Relaxed structures: P21 HfZrO4(001) [ferroelectric hafnia (100)] on I4/mmm OsAl2(001)

2 cells of HfZrO4(001) on 5 of OsAl2(001), with [1-10] along [2-10]; the film is strained by −1.2% and −1.6% in the plane and +1.2% along its normal. The learned potential PET-MAD placed the film on the substrate, for up to three pairs of terminations. DFT then relaxed up to 6 Å on each side of the interface, with the rest of the substrate held and the rest of the film rigid, and the same atoms of each slab alone.

The interface (60 Al, 16 Hf, 64 O, 30 Os and 16 Zr atoms), relaxed in r2SCAN+rVV10:
186
Lattice="3.1491 6.2982 0 -6.2982 3.1491 0 0 0 60.48" pbc="T T F"
Al -6.293 3.151 7.407
Al -3.144 3.151 7.407
Al 0.006 3.151 7.407
Al -3.144 6.3 7.407
Al 0.006 6.3 7.407
Os -1.569 1.575 8.722
Os -4.718 4.724 8.722
Os -1.569 4.724 8.722
Os 1.58 4.724 8.722
Os -1.569 7.873 8.722
Al -6.295 3.15 10.043
Al -3.146 3.15 10.043
Al 0.004 3.15 10.043
Al -3.146 6.299 10.043
Al 0.004 6.299 10.043
Al -1.573 1.575 11.522
Al -4.722 4.724 11.522
Al -1.573 4.724 11.522
Al 1.576 4.724 11.522
Al -1.573 7.874 11.522
Os 0 0 12.827
Os -3.149 3.149 12.827
Os 0 3.149 12.827
Os -3.149 6.298 12.827
Os 0 6.298 12.827
Al -1.575 1.575 14.164
Al -4.724 4.724 14.164
Al -1.575 4.724 14.164
Al 1.575 4.724 14.164
Al -1.574 7.873 14.164
Al 0 0 15.633
Al -3.149 3.149 15.633
Al 0 3.149 15.633
Al -3.149 6.298 15.633
Al 0 6.298 15.633
Os -1.575 1.575 16.97
Os -4.724 4.724 16.97
Os -1.575 4.724 16.97
Os 1.575 4.724 16.97
Os -1.574 7.873 16.97
Al 0 0 18.307
Al -3.149 3.149 18.307
Al 0 3.149 18.307
Al -3.149 6.298 18.307
Al 0 6.298 18.307
Al -1.575 1.575 19.775
Al -4.724 4.724 19.775
Al -1.574 4.724 19.775
Al 1.575 4.724 19.775
Al -1.574 7.873 19.775
Os 0 0 21.112
Os -3.149 3.149 21.112
Os 0 3.149 21.112
Os -3.149 6.298 21.112
Os 0 6.298 21.112
Al -1.575 1.575 22.449
Al -4.724 4.724 22.449
Al -1.574 4.724 22.449
Al 1.575 4.724 22.449
Al -1.574 7.873 22.449
Al 0 0 23.917
Al -3.149 3.149 23.917
Al 0 3.149 23.917
Al -3.149 6.298 23.917
Al 0 6.298 23.917
Os -1.575 1.575 25.254
Os -4.724 4.724 25.254
Os -1.574 4.724 25.254
Os 1.575 4.724 25.254
Os -1.574 7.873 25.254
Al -0.007 0.004 26.607
Al -0.006 3.143 26.597
Al -3.143 3.151 26.613
Al -3.152 6.295 26.606
Al 0.011 6.301 26.605
Al -1.572 7.874 28.048
Al -1.559 1.576 28.107
Al -4.744 4.73 28.076
Al -1.556 4.726 28.066
Al 1.562 4.711 28.075
Os -3.143 3.17 29.318
Os -3.153 6.295 29.334
Os 0.004 6.305 29.347
Os -0.023 3.152 29.434
Os -3.133 9.419 29.371
Al -4.763 4.715 30.737
Al 1.563 4.741 30.741
Al -1.598 4.782 30.732
Al -1.504 7.874 30.684
Al -1.522 1.477 30.846
O -5.033 4.724 32.523
O 1.337 4.841 32.529
O -1.434 5.013 32.536
O -1.277 7.896 32.455
Zr -0.197 3.232 33.233
Zr 0.083 6.495 33.185
Zr -2.915 8.813 33.306
Zr -3.312 4.815 33.715
O -2.062 2.941 33.951
O -3.177 6.886 34.072
O -4.613 3.284 34.702
O -0.029 4.81 34.706
O 0.987 2.526 34.847
O -0.346 7.243 35.006
O 2.327 6.122 35.093
O -2.698 4.763 35.623
Hf 1.865 4.139 35.833
Hf -2.875 2.617 35.923
Hf 0.49 1.024 36.256
Hf -1.081 5.814 36.288
O -1.046 2.427 36.706
O -2.624 7.273 36.747
O -4.142 3.436 37.344
O 0.632 5.035 37.288
O -4.95 5.798 37.474
O -0.228 7.38 37.543
O -0.23 0.132 38.041
O -1.804 4.855 38.041
Zr -0.32 3.405 38.565
Zr -1.894 8.129 38.565
Zr -3.635 4.926 38.905
Zr 1.089 6.501 38.905
O -1.744 2.261 39.433
O -3.319 6.985 39.433
O -4.536 3.321 39.989
O 0.187 4.896 39.989
O 0.971 2.531 40.163
O -0.604 7.254 40.163
O -2.504 4.606 40.703
O 2.22 6.181 40.703
Hf -2.864 2.569 41.219
Hf 1.86 4.143 41.219
Hf 0.466 1.053 41.564
Hf -1.108 5.777 41.564
O -1.038 2.466 42.08
O -2.613 7.19 42.08
O -4.144 3.447 42.619
O 0.58 5.021 42.619
O -4.932 5.807 42.792
O -0.208 7.382 42.792
O -0.228 0.132 43.351
O -1.803 4.856 43.351
Zr -0.318 3.405 43.876
Zr -1.893 8.129 43.876
Zr -3.634 4.926 44.216
Zr 1.09 6.501 44.216
O -1.743 2.262 44.744
O -3.318 6.985 44.744
O -4.535 3.321 45.3
O 0.188 4.896 45.3
O 0.972 2.531 45.473
O -0.603 7.254 45.473
O -2.503 4.606 46.014
O 2.221 6.181 46.014
Hf -2.863 2.569 46.53
Hf 1.861 4.144 46.53
Hf 0.467 1.054 46.875
Hf -1.107 5.777 46.875
O -1.037 2.466 47.391
O -2.612 7.19 47.391
O -4.153 3.457 47.889
O 0.571 5.032 47.889
O -4.953 5.812 48.178
O -0.23 7.386 48.178
O -1.817 4.8 48.637
O 2.907 6.375 48.637
Zr -0.341 3.424 49.217
Zr -1.915 8.148 49.217
Zr -3.614 4.938 49.522
Zr 1.11 6.512 49.522
O -1.607 2.159 50.131
O -3.181 6.883 50.131
O -4.459 3.346 50.495
O 0.264 4.921 50.495
O 1.054 2.557 51.018
O -0.521 7.28 51.018
O -2.302 4.449 51.283
O 2.422 6.024 51.283
Hf -2.832 2.64 51.962
Hf 1.892 4.215 51.962
Hf 0.423 1.035 52.166
Hf -1.152 5.759 52.166
O -1.212 1.965 52.913
O -2.787 6.688 52.913
O -4.349 3.347 53.104
O 0.375 4.921 53.104

The strained slab of P21 HfZrO4(001) [ferroelectric hafnia (100)] alone (16 Hf, 64 O and 16 Zr atoms), relaxed in r2SCAN+rVV10:
96
Lattice="3.1491 6.2982 0 -6.2982 3.1491 0 0 0 34.56" pbc="T T F"
O -1.348 8.061 6.892
O 1.593 6.13 6.98
O -5.395 4.914 7.173
O -1.514 4.979 7.268
Zr -0.19 6.631 7.687
Zr -2.864 8.995 7.808
Zr -0.299 3.289 8.003
Zr -3.513 5.028 8.181
O -3.428 7.032 8.444
O -1.893 2.381 8.495
O -4.515 3.419 9.198
O 0.127 4.896 9.252
O 1.041 2.612 9.546
O -0.592 7.271 9.562
O 2.48 6.15 9.771
O -2.517 4.68 9.948
Hf -2.867 2.584 10.426
Hf 1.916 4.266 10.425
Hf -5.757 4.23 10.855
Hf -1.062 5.777 10.865
O -1.04 2.459 11.28
O -2.611 7.178 11.341
O -4.093 3.444 11.872
O 0.651 5.041 11.871
O -4.932 5.805 12.115
O -0.197 7.382 12.093
O -0.204 0.131 12.616
O -1.778 4.854 12.616
Zr -0.293 3.404 13.14
Zr -1.868 8.128 13.14
Zr -3.609 4.925 13.481
Zr 1.115 6.5 13.481
O -1.718 2.26 14.008
O -3.293 6.984 14.008
O -4.51 3.32 14.565
O 0.213 4.894 14.565
O 0.997 2.529 14.738
O -0.578 7.253 14.738
O -2.478 4.605 15.278
O 2.246 6.18 15.278
Hf -2.838 2.568 15.794
Hf 1.886 4.142 15.794
Hf 0.492 1.052 16.14
Hf -1.082 5.776 16.14
O -1.012 2.465 16.656
O -2.587 7.189 16.656
O -4.118 3.446 17.195
O 0.606 5.02 17.195
O -4.906 5.806 17.368
O -0.182 7.381 17.368
O -0.202 0.131 17.927
O -1.777 4.854 17.927
Zr -0.292 3.404 18.451
Zr -1.867 8.128 18.451
Zr -3.608 4.925 18.792
Zr 1.116 6.5 18.792
O -1.717 2.26 19.319
O -3.292 6.984 19.319
O -4.509 3.32 19.875
O 0.214 4.895 19.875
O 0.998 2.53 20.049
O -0.577 7.253 20.049
O -2.477 4.605 20.589
O 2.247 6.18 20.589
Hf -2.837 2.568 21.105
Hf 1.887 4.143 21.105
Hf 0.493 1.053 21.45
Hf -1.081 5.776 21.45
O -1.011 2.465 21.966
O -2.586 7.189 21.966
O -4.127 3.456 22.465
O 0.597 5.03 22.465
O -4.927 5.811 22.753
O -0.204 7.385 22.753
O -1.791 4.799 23.213
O 2.933 6.374 23.213
Zr -0.315 3.423 23.792
Zr -1.889 8.146 23.792
Zr -3.588 4.937 24.098
Zr 1.136 6.511 24.098
O -1.581 2.158 24.706
O -3.155 6.882 24.706
O -4.433 3.345 25.07
O 0.29 4.92 25.07
O 1.08 2.556 25.593
O -0.495 7.279 25.593
O -2.276 4.448 25.858
O 2.448 6.023 25.858
Hf -2.806 2.639 26.538
Hf 1.918 4.214 26.538
Hf 0.449 1.034 26.742
Hf -1.126 5.758 26.742
O -1.186 1.963 27.488
O -2.761 6.687 27.488
O -4.323 3.345 27.679
O 0.401 4.92 27.679

The interface (60 Al, 16 Hf, 64 O, 30 Os and 16 Zr atoms), relaxed in r2SCAN+rVV10:
186
Lattice="3.1491 6.2982 0 -6.2982 3.1491 0 0 0 60.48" pbc="T T F"
Al -6.293 3.151 7.405
Al -3.144 3.151 7.405
Al 0.006 3.151 7.405
Al -3.144 6.3 7.405
Al 0.006 6.3 7.405
Os -1.569 1.575 8.72
Os -4.718 4.724 8.72
Os -1.569 4.724 8.72
Os 1.58 4.724 8.72
Os -1.569 7.873 8.72
Al -6.295 3.15 10.04
Al -3.146 3.15 10.04
Al 0.004 3.15 10.04
Al -3.146 6.299 10.04
Al 0.004 6.299 10.04
Al -1.573 1.575 11.52
Al -4.722 4.724 11.52
Al -1.573 4.724 11.52
Al 1.576 4.724 11.52
Al -1.573 7.874 11.52
Os 0 0 12.825
Os -3.149 3.149 12.825
Os 0 3.149 12.825
Os -3.149 6.298 12.825
Os 0 6.298 12.825
Al -1.575 1.575 14.162
Al -4.724 4.724 14.162
Al -1.575 4.724 14.162
Al 1.575 4.724 14.162
Al -1.574 7.873 14.162
Al 0 0 15.63
Al -3.149 3.149 15.63
Al 0 3.149 15.63
Al -3.149 6.298 15.63
Al 0 6.298 15.63
Os -1.575 1.575 16.967
Os -4.724 4.724 16.967
Os -1.575 4.724 16.967
Os 1.575 4.724 16.967
Os -1.574 7.873 16.967
Al 0 0 18.304
Al -3.149 3.149 18.304
Al 0 3.149 18.304
Al -3.149 6.298 18.304
Al 0 6.298 18.304
Al -1.575 1.575 19.773
Al -4.724 4.724 19.773
Al -1.574 4.724 19.773
Al 1.575 4.724 19.773
Al -1.574 7.873 19.773
Os 0 0 21.11
Os -3.149 3.149 21.11
Os 0 3.149 21.11
Os -3.149 6.298 21.11
Os 0 6.298 21.11
Al -1.575 1.575 22.447
Al -4.724 4.724 22.447
Al -1.574 4.724 22.447
Al 1.575 4.724 22.447
Al -1.574 7.873 22.447
Al 0 0 23.915
Al -3.149 3.149 23.915
Al 0 3.149 23.915
Al -3.149 6.298 23.915
Al 0 6.298 23.915
Os -1.575 1.575 25.252
Os -4.724 4.724 25.252
Os -1.574 4.724 25.252
Os 1.575 4.724 25.252
Os -1.574 7.873 25.252
Al -3.15 3.151 26.6
Al 0.001 3.152 26.602
Al -3.15 6.305 26.597
Al 0 6.287 26.606
Al 3.146 6.292 26.612
Al -1.582 1.579 28.052
Al -4.708 4.74 28.068
Al -1.589 4.727 28.079
Al 1.571 4.697 28.099
Al -1.571 7.864 28.065
Os -6.292 3.152 29.296
Os 0.003 6.293 29.33
Os -3.146 3.148 29.356
Os -0.034 3.118 29.385
Os -3.131 6.32 29.43
Al -1.614 1.451 30.719
Al -4.711 4.76 30.702
Al -1.555 7.937 30.745
Al 1.511 4.639 30.813
Al -1.528 4.755 30.76
O -1.622 1.175 32.512
O -1.321 4.953 32.547
O -4.646 5.067 32.482
O -1.598 8.007 32.57
Hf -0.654 2.839 33.242
Hf -3.058 6.57 33.18
Hf 0.498 5.845 33.359
Hf -4.464 3.434 33.688
O -2.509 3.201 34.055
O 2.405 5.024 34.072
O 0.186 1.483 34.619
O -1.429 6.355 34.654
O -3.714 5.323 34.823
O -0.091 4.049 34.945
O 0.984 6.831 35.046
O -4.788 2.669 35.495
Zr -2.079 4.531 35.811
Zr 2.595 6.074 35.947
Zr 1.065 2.723 36.231
Zr -0.492 7.471 36.257
O -2.139 2.714 36.733
O -3.841 7.38 36.75
O 0.323 1.085 37.335
O -1.23 5.756 37.294
O -3.617 5.014 37.474
O 1.109 6.604 37.56
O 0.127 3.481 38.032
O -1.447 8.204 38.032
Hf -1.287 1.97 38.548
Hf -2.861 6.694 38.548
Hf -4.497 3.725 38.893
Hf 0.227 5.299 38.893
O -2.464 3.369 39.41
O 2.259 4.944 39.41
O 0.184 1.473 39.949
O -1.391 6.196 39.949
O -3.753 5.408 40.122
O 0.971 6.982 40.122
O -4.817 2.616 40.681
O -0.094 4.191 40.681
Zr -2.145 4.508 41.205
Zr 2.579 6.083 41.205
Zr 1.061 2.768 41.546
Zr -0.513 7.492 41.546
O -2.205 2.682 42.073
O -3.78 7.406 42.073
O 0.318 1.084 42.629
O -1.256 5.808 42.629
O -3.619 5.016 42.803
O 1.105 6.59 42.803
O 0.127 3.482 43.343
O -1.448 8.205 43.343
Hf -1.287 1.971 43.859
Hf -2.862 6.695 43.859
Hf -4.497 3.726 44.204
Hf 0.226 5.3 44.204
O -2.465 3.37 44.72
O 2.259 4.944 44.72
O 0.183 1.474 45.26
O -1.391 6.197 45.26
O -3.753 5.409 45.433
O 0.97 6.983 45.433
O -4.818 2.617 45.992
O -0.094 4.192 45.992
Zr -2.145 4.509 46.516
Zr 2.579 6.084 46.516
Zr 1.061 2.77 46.856
Zr -0.513 7.493 46.856
O -2.205 2.683 47.384
O -3.78 7.407 47.384
O 0.325 1.096 47.889
O -1.249 5.819 47.889
O -3.615 5.035 48.188
O 1.109 6.609 48.188
O 0.066 3.501 48.625
O -1.508 8.225 48.625
Hf -1.265 1.995 49.193
Hf -2.839 6.719 49.193
Hf -4.476 3.708 49.517
Hf 0.247 5.282 49.517
O -2.55 3.224 50.122
O 2.173 4.799 50.122
O 0.229 1.424 50.467
O -1.346 6.148 50.467
O -3.7 5.328 50.962
O 1.024 6.902 50.962
O -0.236 4.007 51.259
O -1.811 8.73 51.259
Zr -2.054 4.503 51.956
Zr 2.67 6.078 51.956
Zr 1.074 2.828 52.13
Zr -0.501 7.551 52.13
O -2.718 2.885 52.922
O 2.005 4.46 52.922
O 0.235 1.315 53.098
O -1.339 6.039 53.098

The strained slab of P21 HfZrO4(001) [ferroelectric hafnia (100)] alone (16 Hf, 64 O and 16 Zr atoms), relaxed in r2SCAN+rVV10:
96
Lattice="3.1491 6.2982 0 -6.2982 3.1491 0 0 0 34.56" pbc="T T F"
O -1.713 1.018 6.919
O -0.193 4.196 6.937
O -3.924 5.171 6.92
O -1.844 8.146 7.075
Hf -0.869 2.583 7.858
Hf 0.532 5.824 7.859
Hf -2.939 6.62 7.863
Hf -4.436 3.522 7.987
O -2.556 3.239 8.61
O 2.133 4.841 8.607
O 0.314 1.344 8.986
O -1.277 6.109 8.957
O -3.643 5.384 9.507
O 1.04 6.891 9.573
O -0.241 3.775 9.712
O -4.839 2.457 9.844
Zr -2.084 4.43 10.424
Zr 2.638 6.022 10.448
Zr 1.106 2.704 10.773
Zr -0.482 7.45 10.789
O -3.84 7.378 11.326
O -2.276 2.656 11.351
O 0.333 1.044 11.818
O -1.233 5.752 11.796
O -3.601 4.976 12.093
O 1.125 6.552 12.108
O 0.13 3.434 12.588
O -1.445 8.158 12.588
Hf -1.284 1.924 13.104
Hf -2.858 6.648 13.104
Hf -4.494 3.679 13.449
Hf 0.23 5.253 13.449
O -2.461 3.323 13.965
O 2.262 4.897 13.965
O 0.187 1.427 14.505
O -1.388 6.15 14.505
O -3.75 5.362 14.678
O 0.974 6.936 14.678
O -4.814 2.57 15.237
O -0.091 4.145 15.237
Zr -2.142 4.462 15.761
Zr 2.582 6.037 15.761
Zr 1.064 2.722 16.101
Zr -0.51 7.446 16.101
O -2.202 2.636 16.629
O -3.777 7.36 16.629
O 0.321 1.038 17.185
O -1.253 5.762 17.185
O -3.616 4.97 17.359
O 1.108 6.544 17.359
O 0.13 3.436 17.899
O -1.445 8.159 17.899
Hf -1.284 1.925 18.415
Hf -2.859 6.649 18.415
Hf -4.495 3.68 18.76
Hf 0.229 5.254 18.76
O -2.462 3.324 19.276
O 2.262 4.898 19.276
O 0.186 1.428 19.815
O -1.388 6.151 19.815
O -3.751 5.363 19.988
O 0.973 6.937 19.988
O -4.815 2.571 20.547
O -0.091 4.146 20.547
Zr -2.142 4.463 21.072
Zr 2.582 6.038 21.072
Zr 1.064 2.724 21.412
Zr -0.51 7.447 21.412
O -2.202 2.637 21.94
O -3.777 7.361 21.94
O 0.328 1.05 22.445
O -1.246 5.773 22.445
O -3.612 4.989 22.744
O 1.112 6.563 22.744
O 0.069 3.455 23.18
O -1.505 8.179 23.18
Hf -1.262 1.949 23.749
Hf -2.836 6.673 23.749
Hf -4.473 3.662 24.073
Hf 0.25 5.236 24.073
O -2.547 3.178 24.678
O 2.176 4.753 24.678
O 0.232 1.378 25.023
O -1.343 6.101 25.023
O -3.697 5.282 25.518
O 1.027 6.856 25.518
O -0.233 3.961 25.815
O -1.808 8.684 25.815
Zr -2.051 4.457 26.512
Zr 2.673 6.032 26.512
Zr 1.077 2.781 26.686
Zr -0.498 7.505 26.686
O -2.716 2.839 27.478
O 2.008 4.414 27.478
O 0.238 1.269 27.654
O -1.336 5.993 27.654
